Relaxed structures from a DFT study of a neutral In atom on Ga's site in clean GaN(10-10)

They can include metastable forms and reference structures, such as a clean host or a free molecule. Learned potentials proposed many of the starting structures, and made any amorphous part.

A slab (Ga79H16InN80), relaxed in r2SCAN+rVV10 with the first 48 atoms held:
176
Lattice="12.7076 0 0 0 10.3482 0 0 0 25" pbc="T T F"
H 0 4.658 6
H 3.177 4.658 6
H 6.354 4.658 6
H 9.531 4.658 6
H 0 9.832 6
H 3.177 9.832 6
H 6.354 9.832 6
H 9.531 9.832 6
H 0 2.281 6.529
H 3.177 2.281 6.529
H 6.354 2.281 6.529
H 9.531 2.281 6.529
H 0 7.455 6.529
H 3.177 7.455 6.529
H 6.354 7.455 6.529
H 9.531 7.455 6.529
Ga 0 0 7.483
Ga 3.177 0 7.483
Ga 6.354 0 7.483
Ga 9.531 0 7.483
N 0 1.949 7.483
N 3.177 1.949 7.483
N 6.354 1.949 7.483
N 9.531 1.949 7.483
Ga 0 5.174 7.483
Ga 3.177 5.174 7.483
Ga 6.354 5.174 7.483
Ga 9.531 5.174 7.483
N 0 7.123 7.483
N 3.177 7.123 7.483
N 6.354 7.123 7.483
N 9.531 7.123 7.483
Ga 1.589 2.587 8.4
Ga 4.765 2.587 8.4
Ga 7.942 2.587 8.4
Ga 11.119 2.587 8.4
N 1.589 4.536 8.4
N 4.765 4.536 8.4
N 7.942 4.536 8.4
N 11.119 4.536 8.4
Ga 1.589 7.761 8.4
Ga 4.765 7.761 8.4
Ga 7.942 7.761 8.4
Ga 11.119 7.761 8.4
N 1.589 9.71 8.4
N 4.765 9.71 8.4
N 7.942 9.71 8.4
N 11.119 9.71 8.4
N 1.59 1.931 10.217
N 4.765 1.931 10.217
N 7.941 1.931 10.217
N 11.119 1.931 10.217
Ga 1.589 5.148 10.23
Ga 4.765 5.148 10.23
Ga 7.942 5.148 10.23
Ga 11.119 5.147 10.23
N 1.589 7.105 10.217
N 4.765 7.105 10.217
N 7.942 7.105 10.217
N 11.119 7.104 10.217
Ga 1.589 10.322 10.229
Ga 4.765 10.322 10.229
Ga 7.942 10.322 10.229
Ga 11.119 10.322 10.229
Ga 0.001 2.572 11.143
Ga 3.178 2.571 11.147
Ga 6.353 2.571 11.146
Ga 9.53 2.572 11.143
Ga 0 7.745 11.144
Ga 3.177 7.745 11.145
Ga 6.354 7.745 11.145
Ga 9.531 7.745 11.144
N 0.001 4.519 11.158
N 3.178 4.519 11.159
N 6.353 4.519 11.159
N 9.53 4.519 11.158
N 0 9.692 11.156
N 3.177 9.693 11.157
N 6.354 9.693 11.157
N 9.531 9.692 11.156
N 0.002 1.93 12.976
N 3.179 1.93 12.981
N 6.352 1.93 12.981
N 9.529 1.93 12.976
Ga 0.002 5.152 12.991
Ga 3.178 5.152 12.993
Ga 6.352 5.152 12.993
Ga 9.529 5.152 12.991
N 0 7.103 12.977
N 3.178 7.104 12.978
N 6.353 7.104 12.979
N 9.53 7.103 12.977
Ga 0 10.327 12.988
Ga 3.177 10.327 12.99
Ga 6.354 10.327 12.99
Ga 9.531 10.327 12.988
Ga 1.59 2.573 13.89
Ga 4.765 2.572 13.899
Ga 7.941 2.573 13.89
Ga 11.119 2.572 13.883
N 1.591 4.519 13.91
N 4.765 4.519 13.913
N 7.94 4.519 13.91
N 11.119 4.519 13.904
Ga 1.588 7.746 13.889
Ga 4.765 7.747 13.89
Ga 7.942 7.746 13.889
Ga 11.119 7.746 13.887
N 1.588 9.692 13.903
N 4.765 9.694 13.905
N 7.943 9.692 13.903
N 11.119 9.692 13.903
N 1.59 1.93 15.729
N 4.765 1.929 15.744
N 7.941 1.931 15.729
N 11.119 1.924 15.721
N 1.588 7.097 15.73
N 4.765 7.099 15.731
N 7.943 7.097 15.73
N 11.119 7.1 15.729
Ga 1.593 5.141 15.762
Ga 4.765 5.144 15.763
Ga 7.938 5.141 15.762
Ga 11.119 5.144 15.753
Ga 1.587 10.323 15.75
Ga 4.765 10.322 15.754
Ga 7.944 10.323 15.75
Ga 11.119 10.317 15.752
Ga 3.178 2.586 16.628
Ga 6.352 2.586 16.628
Ga 9.534 2.584 16.598
Ga 12.704 2.584 16.598
Ga 0 7.762 16.603
Ga 3.175 7.762 16.602
Ga 6.355 7.762 16.602
Ga 9.53 7.762 16.603
N 3.175 9.695 16.648
N 6.356 9.695 16.648
N -0.001 4.522 16.659
N 3.183 4.526 16.68
N 6.348 4.526 16.68
N 9.532 4.522 16.659
N 0.001 9.698 16.657
N 9.53 9.698 16.657
N 3.09 1.876 18.482
N 6.441 1.876 18.482
N 9.556 1.904 18.49
N 12.682 1.904 18.49
N 3.171 7.107 18.494
N 6.36 7.107 18.494
N 9.534 7.08 18.495
N 12.704 7.08 18.495
Ga 9.534 5.14 18.584
Ga 12.705 5.14 18.585
Ga 3.173 5.163 18.6
Ga 6.358 5.163 18.6
Ga 3.154 10.295 18.569
Ga 6.377 10.295 18.569
Ga 9.535 10.309 18.588
Ga 12.703 10.309 18.588
Ga 1.545 2.73 19.124
Ga 7.986 2.73 19.124
Ga 11.119 2.736 19.136
Ga 1.578 7.901 19.139
Ga 7.953 7.901 19.139
Ga 11.119 7.898 19.136
Ga 4.765 7.908 19.15
N 1.585 4.52 19.391
N 7.946 4.52 19.39
N 11.119 4.526 19.395
N 1.577 9.688 19.401
N 4.765 9.717 19.377
N 7.954 9.688 19.401
N 11.119 9.687 19.392
In 4.765 2.692 19.456
N 4.765 4.722 19.512

A slab (Ga79H16InN80), relaxed in r2SCAN+rVV10 with the first 48 atoms held:
176
Lattice="12.7076 0 0 0 10.3482 0 0 0 25" pbc="T T F"
H 0 4.658 6
H 3.177 4.658 6
H 6.354 4.658 6
H 9.531 4.658 6
H 0 9.832 6
H 3.177 9.832 6
H 6.354 9.832 6
H 9.531 9.832 6
H 0 2.281 6.529
H 3.177 2.281 6.529
H 6.354 2.281 6.529
H 9.531 2.281 6.529
H 0 7.455 6.529
H 3.177 7.455 6.529
H 6.354 7.455 6.529
H 9.531 7.455 6.529
Ga 0 0 7.483
Ga 3.177 0 7.483
Ga 6.354 0 7.483
Ga 9.531 0 7.483
N 0 1.949 7.483
N 3.177 1.949 7.483
N 6.354 1.949 7.483
N 9.531 1.949 7.483
Ga 0 5.174 7.483
Ga 3.177 5.174 7.483
Ga 6.354 5.174 7.483
Ga 9.531 5.174 7.483
N 0 7.123 7.483
N 3.177 7.123 7.483
N 6.354 7.123 7.483
N 9.531 7.123 7.483
Ga 1.589 2.587 8.4
Ga 4.765 2.587 8.4
Ga 7.942 2.587 8.4
Ga 11.119 2.587 8.4
N 1.589 4.536 8.4
N 4.765 4.536 8.4
N 7.942 4.536 8.4
N 11.119 4.536 8.4
Ga 1.589 7.761 8.4
Ga 4.765 7.761 8.4
Ga 7.942 7.761 8.4
Ga 11.119 7.761 8.4
N 1.589 9.71 8.4
N 4.765 9.71 8.4
N 7.942 9.71 8.4
N 11.119 9.71 8.4
N 1.589 1.931 10.218
N 4.765 1.931 10.218
N 7.943 1.931 10.218
N 11.119 1.931 10.218
Ga 1.589 5.148 10.229
Ga 4.765 5.148 10.229
Ga 7.942 5.148 10.229
Ga 11.119 5.148 10.229
N 1.589 7.105 10.217
N 4.765 7.105 10.217
N 7.942 7.105 10.217
N 11.119 7.105 10.217
Ga 1.589 10.322 10.23
Ga 4.765 10.322 10.23
Ga 7.943 10.322 10.229
Ga 11.118 10.322 10.229
Ga 0 2.572 11.146
Ga 3.177 2.571 11.147
Ga 6.354 2.572 11.146
Ga 9.531 2.571 11.147
Ga 0 7.745 11.144
Ga 3.177 7.746 11.145
Ga 6.354 7.745 11.144
Ga 9.531 7.746 11.144
N 0 4.518 11.156
N 3.177 4.519 11.158
N 6.354 4.518 11.156
N 9.531 4.518 11.157
N -0.001 9.693 11.155
N 3.177 9.693 11.157
N 6.355 9.693 11.155
N 9.531 9.693 11.16
N 0.001 1.93 12.981
N 3.177 1.929 12.981
N 6.353 1.93 12.981
N 9.531 1.929 12.983
Ga 0 5.152 12.988
Ga 3.177 5.153 12.99
Ga 6.354 5.152 12.988
Ga 9.531 5.152 12.989
N 0 7.103 12.977
N 3.177 7.105 12.98
N 6.354 7.103 12.977
N 9.531 7.104 12.976
Ga 3.177 10.326 12.991
Ga 6.356 10.327 12.986
Ga 9.531 10.326 12.995
Ga 12.706 10.327 12.986
Ga 1.589 2.572 13.894
Ga 4.765 2.572 13.894
Ga 7.941 2.572 13.893
Ga 11.121 2.572 13.893
N 1.588 4.518 13.904
N 4.766 4.518 13.904
N 7.942 4.518 13.903
N 11.119 4.518 13.903
Ga 1.587 7.749 13.89
Ga 4.767 7.749 13.89
Ga 7.942 7.747 13.887
Ga 11.119 7.747 13.887
N 1.583 9.695 13.9
N 4.771 9.695 13.9
N 7.94 9.693 13.908
N 11.122 9.693 13.908
N 1.594 1.929 15.74
N 4.76 1.929 15.74
N 7.939 1.924 15.737
N 11.122 1.924 15.737
N 1.582 7.1 15.731
N 4.772 7.1 15.731
N 7.942 7.101 15.727
N 11.12 7.101 15.727
Ga 1.583 5.148 15.751
Ga 4.771 5.148 15.751
Ga 7.942 5.144 15.751
Ga 11.12 5.144 15.751
Ga 1.588 10.319 15.75
Ga 4.766 10.319 15.75
Ga 7.937 10.316 15.76
Ga 11.124 10.316 15.76
Ga 0.004 2.579 16.616
Ga 3.177 2.613 16.613
Ga 6.35 2.579 16.616
Ga 9.531 2.589 16.606
Ga 3.177 7.753 16.602
Ga 6.356 7.768 16.606
Ga 9.531 7.757 16.603
Ga 12.705 7.768 16.606
N 3.177 9.674 16.607
N 9.531 9.694 16.65
N -0.001 4.516 16.656
N 3.177 4.548 16.656
N 6.355 4.516 16.656
N 9.531 4.524 16.654
N 0.007 9.706 16.68
N 6.347 9.706 16.68
N 0.017 1.907 18.526
N 6.337 1.907 18.526
N 9.531 1.906 18.495
N 3.177 2.062 18.533
N 3.177 7.114 18.51
N 6.384 7.076 18.48
N 9.531 7.073 18.495
N 12.677 7.076 18.48
Ga 6.378 5.147 18.573
Ga 9.531 5.131 18.584
Ga 12.684 5.147 18.573
Ga 3.177 5.166 18.581
Ga 6.378 10.298 18.63
Ga 9.531 10.312 18.571
Ga 12.683 10.299 18.63
In 3.177 10.311 18.732
Ga 7.944 2.718 19.141
Ga 11.117 2.718 19.142
Ga 7.955 7.904 19.138
Ga 11.106 7.904 19.138
Ga 1.563 2.81 19.163
Ga 4.791 2.81 19.163
Ga 1.549 7.847 19.181
Ga 4.805 7.847 19.181
N 7.947 4.508 19.387
N 11.115 4.508 19.387
N 1.575 4.6 19.405
N 4.779 4.6 19.405
N 7.974 9.692 19.398
N 11.087 9.692 19.398
N 1.436 9.606 19.59
N 4.917 9.606 19.59

A slab (Ga79H16InN80), relaxed in r2SCAN+rVV10 with the first 48 atoms held:
176
Lattice="12.7076 0 0 0 10.3482 0 0 0 25" pbc="T T F"
H 0 4.658 6
H 3.177 4.658 6
H 6.354 4.658 6
H 9.531 4.658 6
H 0 9.832 6
H 3.177 9.832 6
H 6.354 9.832 6
H 9.531 9.832 6
H 0 2.281 6.529
H 3.177 2.281 6.529
H 6.354 2.281 6.529
H 9.531 2.281 6.529
H 0 7.455 6.529
H 3.177 7.455 6.529
H 6.354 7.455 6.529
H 9.531 7.455 6.529
Ga 0 0 7.483
Ga 3.177 0 7.483
Ga 6.354 0 7.483
Ga 9.531 0 7.483
N 0 1.949 7.483
N 3.177 1.949 7.483
N 6.354 1.949 7.483
N 9.531 1.949 7.483
Ga 0 5.174 7.483
Ga 3.177 5.174 7.483
Ga 6.354 5.174 7.483
Ga 9.531 5.174 7.483
N 0 7.123 7.483
N 3.177 7.123 7.483
N 6.354 7.123 7.483
N 9.531 7.123 7.483
Ga 1.589 2.587 8.4
Ga 4.765 2.587 8.4
Ga 7.942 2.587 8.4
Ga 11.119 2.587 8.4
N 1.589 4.536 8.4
N 4.765 4.536 8.4
N 7.942 4.536 8.4
N 11.119 4.536 8.4
Ga 1.589 7.761 8.4
Ga 4.765 7.761 8.4
Ga 7.942 7.761 8.4
Ga 11.119 7.761 8.4
N 1.589 9.71 8.4
N 4.765 9.71 8.4
N 7.942 9.71 8.4
N 11.119 9.71 8.4
N 1.589 1.931 10.217
N 4.765 1.931 10.217
N 7.946 1.93 10.213
N 11.116 1.93 10.213
Ga 1.589 5.148 10.231
Ga 4.765 5.148 10.231
Ga 7.943 5.148 10.23
Ga 11.119 5.148 10.23
N 1.589 7.105 10.218
N 4.765 7.105 10.218
N 7.943 7.105 10.218
N 11.118 7.105 10.218
Ga 1.588 10.321 10.23
Ga 4.766 10.321 10.23
Ga 7.943 10.321 10.23
Ga 11.118 10.321 10.23
Ga 3.177 2.571 11.147
Ga 6.359 2.572 11.136
Ga 9.531 2.57 11.146
Ga 12.703 2.572 11.136
Ga -0.001 7.744 11.146
Ga 3.177 7.746 11.147
Ga 6.354 7.744 11.146
Ga 9.531 7.745 11.147
N 0 4.519 11.157
N 3.177 4.518 11.161
N 6.354 4.519 11.158
N 9.531 4.518 11.159
N -0.001 9.691 11.157
N 3.177 9.694 11.16
N 6.355 9.691 11.157
N 9.531 9.692 11.16
N 3.177 1.934 12.987
N 6.368 1.93 12.962
N 9.531 1.928 12.979
N 12.694 1.93 12.962
Ga 3.177 5.149 12.995
Ga 6.356 5.151 12.991
Ga 9.531 5.152 12.992
Ga 12.706 5.151 12.991
N 3.177 7.1 12.981
N 6.356 7.102 12.98
N 9.531 7.104 12.981
N 12.706 7.102 12.98
Ga 3.177 10.329 12.994
Ga 6.356 10.328 12.989
Ga 9.531 10.326 12.994
Ga 12.705 10.328 12.989
Ga 1.567 2.572 13.876
Ga 4.787 2.572 13.876
Ga 7.945 2.57 13.894
Ga 11.116 2.57 13.894
N 1.587 4.522 13.915
N 4.767 4.522 13.915
N 7.943 4.517 13.909
N 11.119 4.517 13.909
Ga 1.587 7.749 13.887
Ga 4.766 7.749 13.887
Ga 7.943 7.747 13.894
Ga 11.119 7.747 13.894
N 1.588 9.688 13.901
N 4.766 9.688 13.901
N 7.942 9.694 13.912
N 11.12 9.694 13.912
N 1.468 1.878 15.678
N 4.886 1.878 15.678
N 7.961 1.926 15.738
N 11.1 1.926 15.738
N 1.582 7.135 15.738
N 4.771 7.135 15.738
N 7.945 7.099 15.735
N 11.116 7.099 15.735
Ga 7.945 5.144 15.758
Ga 11.117 5.144 15.758
Ga 1.577 5.182 15.758
Ga 4.777 5.182 15.758
Ga 1.566 10.291 15.756
Ga 4.788 10.291 15.756
Ga 7.946 10.32 15.764
Ga 11.115 10.32 15.764
Ga 6.385 2.589 16.621
Ga 9.531 2.591 16.618
Ga 12.676 2.589 16.621
Ga 3.177 7.779 16.629
Ga 6.366 7.764 16.62
Ga 9.531 7.76 16.614
Ga 12.696 7.764 16.62
In 3.177 2.566 16.678
N 0 4.527 16.664
N 6.354 4.527 16.664
N 9.531 4.527 16.667
N 3.177 4.675 16.684
N 3.177 9.735 16.691
N 6.368 9.693 16.68
N 9.531 9.694 16.668
N 12.694 9.693 16.68
N 0.006 1.912 18.526
N 6.348 1.912 18.527
N 9.531 1.904 18.512
N 3.177 7.105 18.531
N 6.362 7.076 18.509
N 9.531 7.081 18.51
N 12.699 7.077 18.509
Ga 6.359 5.134 18.591
Ga 9.531 5.136 18.596
Ga 12.703 5.134 18.591
Ga 3.177 5.166 18.621
Ga 6.355 10.31 18.606
Ga 9.531 10.307 18.596
Ga 12.706 10.31 18.606
Ga 3.177 10.286 18.677
N 3.177 1.87 18.764
Ga 7.945 7.902 19.149
Ga 11.116 7.902 19.149
Ga 1.568 2.73 19.247
Ga 4.786 2.73 19.247
Ga 7.947 2.723 19.153
Ga 11.115 2.723 19.153
Ga 1.574 7.889 19.161
Ga 4.78 7.889 19.161
N 1.583 4.533 19.404
N 4.771 4.533 19.404
N 7.944 4.515 19.396
N 11.118 4.515 19.396
N 1.568 9.674 19.427
N 4.785 9.674 19.427
N 7.946 9.692 19.403
N 11.116 9.692 19.403

A slab (Ga79H16InN80), relaxed in r2SCAN+rVV10 with the first 48 atoms held:
176
Lattice="12.7076 0 0 0 10.3482 0 0 0 25" pbc="T T F"
H 0 4.658 6
H 3.177 4.658 6
H 6.354 4.658 6
H 9.531 4.658 6
H 0 9.832 6
H 3.177 9.832 6
H 6.354 9.832 6
H 9.531 9.832 6
H 0 2.281 6.529
H 3.177 2.281 6.529
H 6.354 2.281 6.529
H 9.531 2.281 6.529
H 0 7.455 6.529
H 3.177 7.455 6.529
H 6.354 7.455 6.529
H 9.531 7.455 6.529
Ga 0 0 7.483
Ga 3.177 0 7.483
Ga 6.354 0 7.483
Ga 9.531 0 7.483
N 0 1.949 7.483
N 3.177 1.949 7.483
N 6.354 1.949 7.483
N 9.531 1.949 7.483
Ga 0 5.174 7.483
Ga 3.177 5.174 7.483
Ga 6.354 5.174 7.483
Ga 9.531 5.174 7.483
N 0 7.123 7.483
N 3.177 7.123 7.483
N 6.354 7.123 7.483
N 9.531 7.123 7.483
Ga 1.589 2.587 8.4
Ga 4.765 2.587 8.4
Ga 7.942 2.587 8.4
Ga 11.119 2.587 8.4
N 1.589 4.536 8.4
N 4.765 4.536 8.4
N 7.942 4.536 8.4
N 11.119 4.536 8.4
Ga 1.589 7.761 8.4
Ga 4.765 7.761 8.4
Ga 7.942 7.761 8.4
Ga 11.119 7.761 8.4
N 1.589 9.71 8.4
N 4.765 9.71 8.4
N 7.942 9.71 8.4
N 11.119 9.71 8.4
N 1.586 1.933 10.219
N 4.765 1.931 10.219
N 7.945 1.933 10.219
N 11.119 1.931 10.219
Ga 1.587 5.147 10.23
Ga 4.765 5.148 10.231
Ga 7.944 5.147 10.23
Ga 11.119 5.148 10.231
N 1.586 7.104 10.217
N 4.765 7.106 10.22
N 7.945 7.104 10.217
N 11.119 7.105 10.219
Ga 1.58 10.324 10.224
Ga 4.765 10.321 10.228
Ga 7.951 10.324 10.224
Ga 11.119 10.322 10.232
Ga -0.001 2.572 11.15
Ga 3.176 2.572 11.146
Ga 6.355 2.572 11.146
Ga 9.532 2.572 11.15
Ga -0.001 7.745 11.149
Ga 3.173 7.747 11.144
Ga 6.358 7.747 11.144
Ga 9.532 7.745 11.149
N 3.165 9.693 11.137
N 6.365 9.693 11.137
N -0.001 4.519 11.162
N 3.176 4.518 11.158
N 6.355 4.518 11.158
N 9.532 4.519 11.162
N 9.532 9.693 11.163
N 12.706 9.693 11.163
N -0.001 1.929 12.985
N 3.179 1.933 12.984
N 6.352 1.934 12.984
N 9.531 1.929 12.985
Ga -0.001 5.153 12.995
Ga 3.168 5.155 12.989
Ga 6.363 5.155 12.989
Ga 9.532 5.153 12.995
N 3.164 7.1 12.977
N 6.367 7.1 12.977
N 9.532 7.105 12.984
N 12.706 7.105 12.984
Ga 3.164 10.327 12.963
Ga 6.367 10.327 12.963
Ga 9.533 10.326 12.997
Ga 12.705 10.326 12.997
N 4.765 9.648 13.777
Ga 1.588 2.57 13.899
Ga 4.765 2.611 13.883
Ga 7.943 2.57 13.899
Ga 11.119 2.573 13.899
N 1.586 4.515 13.913
N 7.944 4.515 13.913
N 11.119 4.519 13.914
N 4.765 4.553 13.905
Ga 4.765 7.721 13.875
Ga 11.119 7.746 13.901
Ga 1.586 7.75 13.899
Ga 7.945 7.75 13.899
N 1.589 9.699 13.919
N 7.941 9.699 13.919
N 11.119 9.693 13.919
N 1.589 1.93 15.747
N 7.942 1.93 15.747
N 11.119 1.928 15.742
N 4.765 2.083 15.747
N 1.573 7.095 15.736
N 7.958 7.095 15.736
N 11.119 7.098 15.743
Ga 1.576 5.147 15.761
Ga 7.955 5.147 15.761
Ga 11.119 5.143 15.766
Ga 4.765 5.156 15.769
N 4.765 7.129 15.751
Ga 1.551 10.318 15.778
In 4.765 10.313 15.788
Ga 7.98 10.318 15.778
Ga 11.119 10.32 15.771
Ga 3.158 2.633 16.632
Ga 6.373 2.633 16.633
Ga 9.534 2.587 16.624
Ga 12.704 2.587 16.624
Ga 3.148 7.729 16.645
Ga 6.383 7.729 16.645
Ga 9.536 7.763 16.624
Ga 12.702 7.762 16.624
N 9.534 4.522 16.673
N 12.704 4.522 16.673
N 3.166 4.564 16.681
N 6.365 4.564 16.681
N 9.552 9.697 16.688
N 12.686 9.697 16.688
N 3.04 9.645 16.768
N 6.491 9.645 16.767
N 3.17 1.907 18.519
N 6.36 1.907 18.519
N 9.532 1.904 18.519
N 12.706 1.904 18.519
N 0.002 7.083 18.519
N 3.171 7.08 18.547
N 6.36 7.08 18.547
N 9.529 7.083 18.519
Ga 0 5.138 18.602
Ga 3.173 5.14 18.621
Ga 6.357 5.14 18.621
Ga 9.531 5.138 18.601
Ga 9.535 10.306 18.623
Ga 12.704 10.306 18.623
Ga 3.143 10.308 18.654
Ga 6.387 10.308 18.654
Ga 1.583 2.726 19.161
Ga 4.765 2.718 19.152
Ga 7.948 2.726 19.161
Ga 11.119 2.727 19.155
Ga 1.581 7.908 19.179
Ga 4.765 7.906 19.159
Ga 7.95 7.908 19.179
Ga 11.119 7.898 19.159
N 1.583 4.516 19.411
N 4.765 4.509 19.401
N 7.948 4.517 19.41
N 11.119 4.519 19.4
N 4.765 9.699 19.398
N 11.119 9.687 19.423
N 1.564 9.695 19.477
N 7.967 9.695 19.477

A slab (Ga79H16InN80), relaxed in r2SCAN+rVV10 with the first 48 atoms held:
176
Lattice="12.7076 0 0 0 10.3482 0 0 0 25" pbc="T T F"
H 0 4.658 6
H 3.177 4.658 6
H 6.354 4.658 6
H 9.531 4.658 6
H 0 9.832 6
H 3.177 9.832 6
H 6.354 9.832 6
H 9.531 9.832 6
H 0 2.281 6.529
H 3.177 2.281 6.529
H 6.354 2.281 6.529
H 9.531 2.281 6.529
H 0 7.455 6.529
H 3.177 7.455 6.529
H 6.354 7.455 6.529
H 9.531 7.455 6.529
Ga 0 0 7.483
Ga 3.177 0 7.483
Ga 6.354 0 7.483
Ga 9.531 0 7.483
N 0 1.949 7.483
N 3.177 1.949 7.483
N 6.354 1.949 7.483
N 9.531 1.949 7.483
Ga 0 5.174 7.483
Ga 3.177 5.174 7.483
Ga 6.354 5.174 7.483
Ga 9.531 5.174 7.483
N 0 7.123 7.483
N 3.177 7.123 7.483
N 6.354 7.123 7.483
N 9.531 7.123 7.483
Ga 1.589 2.587 8.4
Ga 4.765 2.587 8.4
Ga 7.942 2.587 8.4
Ga 11.119 2.587 8.4
N 1.589 4.536 8.4
N 4.765 4.536 8.4
N 7.942 4.536 8.4
N 11.119 4.536 8.4
Ga 1.589 7.761 8.4
Ga 4.765 7.761 8.4
Ga 7.942 7.761 8.4
Ga 11.119 7.761 8.4
N 1.589 9.71 8.4
N 4.765 9.71 8.4
N 7.942 9.71 8.4
N 11.119 9.71 8.4
N 1.591 1.937 10.224
N 4.763 1.937 10.224
N 7.942 1.931 10.221
N 11.119 1.931 10.221
Ga 7.943 5.148 10.233
Ga 11.118 5.148 10.233
Ga 1.579 5.151 10.23
Ga 4.775 5.151 10.23
N 1.576 7.1 10.217
N 4.778 7.1 10.217
N 7.943 7.107 10.22
N 11.118 7.107 10.22
Ga 1.577 10.325 10.215
Ga 4.777 10.325 10.215
Ga 7.944 10.321 10.233
Ga 11.117 10.321 10.233
N 3.177 9.644 11.034
Ga 3.177 2.614 11.139
Ga 3.177 7.717 11.131
Ga 6.355 2.569 11.155
Ga 9.531 2.572 11.151
Ga 12.706 2.569 11.155
N 6.357 4.516 11.165
N 9.531 4.519 11.164
N 12.704 4.516 11.165
N 3.177 4.555 11.158
Ga 6.357 7.749 11.154
Ga 9.531 7.744 11.153
Ga 12.705 7.749 11.154
N 6.355 9.699 11.173
N 9.531 9.693 11.166
N 12.706 9.699 11.173
N -0.001 1.933 12.995
N 6.354 1.933 12.995
N 9.531 1.932 12.987
N 3.177 2.089 12.995
Ga 3.177 5.163 13.006
Ga 6.366 5.155 12.998
Ga 9.531 5.151 13
Ga 12.695 5.155 12.998
N 3.177 7.131 12.998
N 6.37 7.099 12.985
N 9.531 7.101 12.989
N 12.692 7.099 12.985
In 3.177 10.324 13.022
Ga 6.393 10.326 13.015
Ga 9.531 10.329 13.002
Ga 12.668 10.326 13.015
Ga 1.57 2.615 13.918
Ga 4.784 2.615 13.918
Ga 7.946 2.573 13.909
Ga 11.115 2.573 13.908
N 7.946 4.518 13.923
N 11.115 4.518 13.923
N 1.577 4.555 13.929
N 4.777 4.555 13.929
Ga 1.561 7.717 13.926
Ga 4.793 7.717 13.926
Ga 7.949 7.748 13.908
Ga 11.112 7.748 13.908
N 7.968 9.692 13.933
N 11.094 9.692 13.933
N 1.453 9.642 14.009
N 4.901 9.642 14.009
N 1.584 1.929 15.753
N 4.77 1.929 15.753
N 7.944 1.925 15.752
N 11.117 1.925 15.752
Ga 1.585 5.146 15.788
Ga 4.769 5.146 15.788
Ga 7.943 5.144 15.774
Ga 11.118 5.144 15.774
N 1.585 7.096 15.773
N 4.769 7.096 15.773
N 7.943 7.101 15.752
N 11.119 7.101 15.752
Ga 1.56 10.317 15.816
Ga 4.794 10.317 15.816
Ga 7.949 10.316 15.785
Ga 11.113 10.316 15.785
Ga 3.177 2.584 16.629
Ga 6.359 2.587 16.635
Ga 9.531 2.587 16.632
Ga 12.702 2.587 16.635
Ga 3.177 7.765 16.634
Ga 6.36 7.763 16.641
Ga 9.531 7.761 16.634
Ga 12.701 7.763 16.641
N 3.177 4.52 16.68
N 6.359 4.522 16.684
N 9.531 4.524 16.68
N 12.702 4.522 16.684
N 3.177 9.704 16.683
N 6.376 9.699 16.719
N 9.531 9.697 16.697
N 12.685 9.699 16.719
N 3.177 1.906 18.526
N 6.356 1.907 18.533
N 9.531 1.906 18.528
N 12.705 1.907 18.533
N 3.177 7.082 18.529
N 6.358 7.081 18.535
N 9.531 7.082 18.528
N 12.704 7.081 18.535
Ga 3.177 5.137 18.61
Ga 6.356 5.136 18.614
Ga 9.531 5.137 18.61
Ga 12.705 5.136 18.614
Ga 3.177 10.309 18.62
Ga 6.363 10.309 18.637
Ga 9.531 10.307 18.628
Ga 12.698 10.309 18.637
Ga 1.588 2.727 19.161
Ga 4.765 2.727 19.161
Ga 7.944 2.728 19.166
Ga 11.117 2.728 19.166
Ga 1.588 7.899 19.166
Ga 4.766 7.899 19.166
Ga 7.945 7.901 19.174
Ga 11.117 7.901 19.174
N 1.588 4.518 19.409
N 4.765 4.518 19.409
N 7.944 4.519 19.414
N 11.117 4.519 19.414
N 1.589 9.69 19.419
N 4.765 9.69 19.419
N 7.948 9.69 19.442
N 11.113 9.69 19.442
